Relaxed structures: Fm-3m Rh(100) on Pnma TiSi(210)

13 cells of Rh(100) on 2 of TiSi(210), with [05-1] along [1-20]; the film is strained by +3.1% and +0.7% in the plane and −1.5% along its normal. The learned potential PET-MAD placed the film on the substrate, for up to three pairs of terminations. DFT then relaxed up to 6 Å on each side of the interface, with the rest of the substrate held and the rest of the film rigid, and the same atoms of each slab alone.

The interface (Rh91Si40Ti40), relaxed in r2SCAN+rVV10:
171
Lattice="0 9.7399 0 -9.9762 0 0 0 0 38.4" pbc="T T F"
Si -9.239 1.668 7.521
Si -4.251 1.668 7.521
Si -8.221 6.538 7.521
Si -3.233 6.538 7.521
Ti -8.096 4.033 7.961
Ti -3.108 4.033 7.961
Ti -9.363 8.901 7.959
Ti -4.375 8.901 7.959
Si -5.653 3.433 8.234
Si -0.665 3.433 8.234
Si -6.817 8.303 8.233
Si -1.829 8.303 8.233
Ti -6.835 1.139 8.378
Ti -1.847 1.139 8.378
Ti -5.636 6.01 8.38
Ti -0.648 6.01 8.38
Si -9.316 4.338 10.104
Si -4.328 4.338 10.104
Si -8.144 9.208 10.102
Si -3.156 9.208 10.102
Ti -9.322 1.777 10.19
Ti -4.334 1.777 10.19
Ti -8.137 6.647 10.19
Ti -3.149 6.647 10.19
Ti -6.868 3.752 10.7
Ti -1.88 3.752 10.7
Ti -5.604 8.623 10.701
Ti -0.616 8.623 10.701
Si -6.733 1.203 10.88
Si -1.745 1.203 10.88
Si -5.738 6.073 10.881
Si -0.75 6.073 10.881
Si -8.204 2.121 12.495
Si -3.216 2.121 12.495
Si -9.254 6.991 12.495
Si -4.266 6.991 12.495
Ti -9.337 4.425 12.642
Ti -4.349 4.425 12.642
Ti -8.121 9.295 12.642
Ti -3.133 9.295 12.642
Ti -5.627 1.549 13.133
Ti -0.639 1.549 13.133
Ti -6.843 6.419 13.133
Ti -1.855 6.419 13.133
Si -6.768 3.849 13.288
Si -1.757 3.849 13.298
Si -5.707 8.726 13.285
Si -0.725 8.726 13.283
Si -8.225 4.791 14.927
Si -3.225 4.788 14.902
Si -9.248 9.687 14.897
Si -4.253 9.658 14.936
Ti -9.34 7.123 15.05
Ti -4.365 7.111 15.048
Ti -3.106 2.236 15.073
Ti -8.112 2.255 15.119
Ti -5.631 4.226 15.596
Si -1.798 6.529 15.614
Ti -6.847 9.092 15.605
Ti -1.835 9.113 15.624
Si -5.67 1.65 15.663
Si -0.673 1.69 15.733
Ti -0.647 4.231 15.682
Si -6.769 6.526 15.667
Si -8.17 7.443 17.35
Si -3.175 7.474 17.291
Ti -9.403 0.012 17.422
Si -4.269 2.631 17.352
Ti -3.131 4.963 17.45
Ti -8.106 4.888 17.499
Ti -4.393 0.024 17.561
Si -9.272 2.57 17.641
Ti -0.546 6.808 17.721
Ti -1.963 1.943 17.901
Ti -6.754 2.02 17.865
Ti -5.584 6.995 17.875
Si -5.644 4.38 18.124
Si -1.751 9.019 18.207
Si -7.019 9.237 18.172
Si -0.82 4.367 18.388
Rh -4.383 1.903 19.599
Rh -7.481 7.134 19.624
Rh -3.566 7.881 19.594
Rh -8.181 1.101 19.715
Rh -9.765 8.648 19.695
Rh -0.439 2.528 19.802
Rh -2.854 4.07 19.759
Rh -8.967 4.877 19.841
Rh -6.744 3.381 19.921
Rh -5.097 5.668 19.914
Rh -1.336 6.343 19.881
Rh -5.741 9.39 19.941
Rh -2.105 0.491 20.019
Rh -0.13 0.739 21.742
Rh -6.262 1.504 21.711
Rh -8.575 2.991 21.74
Rh -4.722 3.714 21.711
Rh -0.944 4.463 21.702
Rh -7.072 5.315 21.711
Rh -3.236 5.992 21.713
Rh -9.368 6.753 21.685
Rh -5.506 7.517 21.722
Rh -1.675 8.213 21.712
Rh -7.845 8.98 21.652
Rh -3.954 0.026 21.757
Rh -2.475 2.283 21.778
Rh -8.194 1.121 23.547
Rh -6.665 3.385 23.547
Rh -8.975 4.878 23.538
Rh -1.301 6.359 23.548
Rh -7.446 7.141 23.544
Rh -3.596 7.869 23.542
Rh -2.039 0.369 23.574
Rh -4.376 1.879 23.567
Rh -0.529 2.625 23.559
Rh -2.843 4.142 23.574
Rh -5.145 5.626 23.552
Rh -9.729 8.603 23.552
Rh -5.913 9.375 23.55
Rh -3.982 0.004 25.414
Rh -0.145 0.753 25.414
Rh -6.285 1.503 25.414
Rh -2.448 2.252 25.414
Rh -8.587 3.001 25.414
Rh -4.75 3.75 25.414
Rh -0.913 4.5 25.414
Rh -7.052 5.249 25.414
Rh -3.215 5.998 25.414
Rh -9.354 6.747 25.414
Rh -5.517 7.496 25.414
Rh -1.68 8.246 25.414
Rh -7.819 8.995 25.414
Rh -2.064 0.379 27.279
Rh -8.203 1.128 27.279
Rh -4.366 1.878 27.279
Rh -0.529 2.627 27.279
Rh -6.668 3.376 27.279
Rh -2.831 4.125 27.279
Rh -8.97 4.875 27.279
Rh -5.133 5.624 27.279
Rh -1.296 6.373 27.279
Rh -7.436 7.122 27.279
Rh -3.599 7.871 27.279
Rh -9.738 8.621 27.279
Rh -5.901 9.37 27.279
Rh -3.983 0.003 29.144
Rh -0.146 0.752 29.144
Rh -6.286 1.501 29.144
Rh -2.449 2.251 29.144
Rh -8.588 3 29.144
Rh -4.751 3.749 29.144
Rh -0.914 4.498 29.144
Rh -7.053 5.247 29.144
Rh -3.216 5.997 29.144
Rh -9.355 6.746 29.144
Rh -5.518 7.495 29.144
Rh -1.681 8.244 29.144
Rh -7.82 8.993 29.144
Rh -2.062 0.377 30.904
Rh -8.201 1.126 30.904
Rh -4.364 1.875 30.904
Rh -0.527 2.625 30.904
Rh -6.667 3.374 30.904
Rh -2.83 4.123 30.904
Rh -8.969 4.872 30.904
Rh -5.132 5.622 30.904
Rh -1.295 6.371 30.904
Rh -7.434 7.12 30.904
Rh -3.597 7.869 30.904
Rh -9.736 8.618 30.904
Rh -5.899 9.368 30.904

The strained slab of Fm-3m Rh(100) alone (Rh91), relaxed in r2SCAN+rVV10:
91
Lattice="0 9.7399 0 -9.9762 0 0 0 0 24" pbc="T T F"
Rh -2.065 0.358 6.496
Rh -8.204 1.108 6.496
Rh -4.367 1.857 6.496
Rh -0.53 2.606 6.496
Rh -6.67 3.355 6.496
Rh -2.833 4.104 6.496
Rh -8.972 4.854 6.496
Rh -5.135 5.603 6.496
Rh -1.298 6.352 6.496
Rh -7.437 7.101 6.496
Rh -3.6 7.851 6.496
Rh -9.739 8.6 6.496
Rh -5.902 9.349 6.496
Rh -0.147 0.733 8.274
Rh -6.286 1.482 8.274
Rh -2.449 2.231 8.274
Rh -8.588 2.981 8.274
Rh -4.751 3.73 8.274
Rh -0.914 4.479 8.274
Rh -7.053 5.228 8.274
Rh -3.216 5.977 8.274
Rh -9.356 6.727 8.274
Rh -5.519 7.476 8.274
Rh -1.682 8.225 8.274
Rh -7.821 8.974 8.274
Rh -3.984 9.724 8.274
Rh -2.065 0.358 10.137
Rh -8.204 1.108 10.137
Rh -4.367 1.857 10.137
Rh -0.53 2.606 10.137
Rh -6.67 3.355 10.137
Rh -2.833 4.104 10.137
Rh -8.972 4.854 10.137
Rh -5.135 5.603 10.137
Rh -1.298 6.352 10.137
Rh -7.437 7.101 10.137
Rh -3.6 7.851 10.137
Rh -9.739 8.6 10.137
Rh -5.902 9.349 10.137
Rh -0.147 0.733 11.999
Rh -6.286 1.482 11.999
Rh -2.449 2.232 11.999
Rh -8.588 2.981 11.999
Rh -4.751 3.73 11.999
Rh -0.914 4.479 11.999
Rh -7.053 5.229 11.999
Rh -3.216 5.978 11.999
Rh -9.355 6.727 11.999
Rh -5.518 7.476 11.999
Rh -1.681 8.226 11.999
Rh -7.821 8.975 11.999
Rh -3.984 9.724 11.999
Rh -2.065 0.359 13.864
Rh -8.204 1.108 13.864
Rh -4.367 1.857 13.864
Rh -0.53 2.607 13.864
Rh -6.669 3.356 13.864
Rh -2.832 4.105 13.864
Rh -8.972 4.854 13.864
Rh -5.135 5.604 13.864
Rh -1.298 6.353 13.864
Rh -7.437 7.102 13.864
Rh -3.6 7.851 13.864
Rh -9.739 8.601 13.864
Rh -5.902 9.35 13.864
Rh -0.148 0.732 15.729
Rh -6.287 1.481 15.729
Rh -2.45 2.23 15.729
Rh -8.589 2.979 15.729
Rh -4.752 3.729 15.729
Rh -0.915 4.478 15.729
Rh -7.054 5.227 15.729
Rh -3.217 5.976 15.729
Rh -9.356 6.726 15.729
Rh -5.519 7.475 15.729
Rh -1.682 8.224 15.729
Rh -7.822 8.973 15.729
Rh -3.985 9.723 15.729
Rh -2.063 0.357 17.489
Rh -8.203 1.106 17.489
Rh -4.366 1.855 17.489
Rh -0.529 2.604 17.489
Rh -6.668 3.354 17.489
Rh -2.831 4.103 17.489
Rh -8.97 4.852 17.489
Rh -5.133 5.601 17.489
Rh -1.296 6.351 17.489
Rh -7.435 7.1 17.489
Rh -3.598 7.849 17.489
Rh -9.737 8.598 17.489
Rh -5.9 9.348 17.489
